Relaxed surfaces of Ga3Hf9C6ZrSbIn (P3m1)

Miller indices refer to the conventional cell with roughly a = 3.3 Å, c = 36.0 Å. A slab's termination, or an adsorbate's site, needn't be the most stable one. Unless it was free, the lattice is the bulk crystal's, which may come from another functional.

A (0001) slab (6 C, 3 Ga, 9 Hf, 1 In, 1 Sb and 1 Zr atoms), relaxed in PBEsol with the first 15 atoms held:
21
Lattice="3.2794 0 0 -1.6397 2.8401 0 0 0 48.1529" pbc="T T F"
Hf 0 1.893 12.396
C 1.64 0.947 13.762
Hf 0 0 14.919
Ga 0 1.893 17.16
Hf 0 0 19.378
C 1.64 0.947 20.614
Hf 0 1.893 21.847
Ga 0 0 24.07
Hf 0 1.893 26.293
C 1.64 0.947 27.526
Hf 0 0 28.762
Ga 0 1.893 30.974
Hf 0 0 33.203
C 1.64 0.947 34.362
Hf 0 1.893 35.741
In 0 1.893 7.394
Hf 1.64 0.947 9.868
C 0 0 11.025
C 0 0 37.093
Zr 1.64 0.947 38.301
Sb 0 1.893 40.753
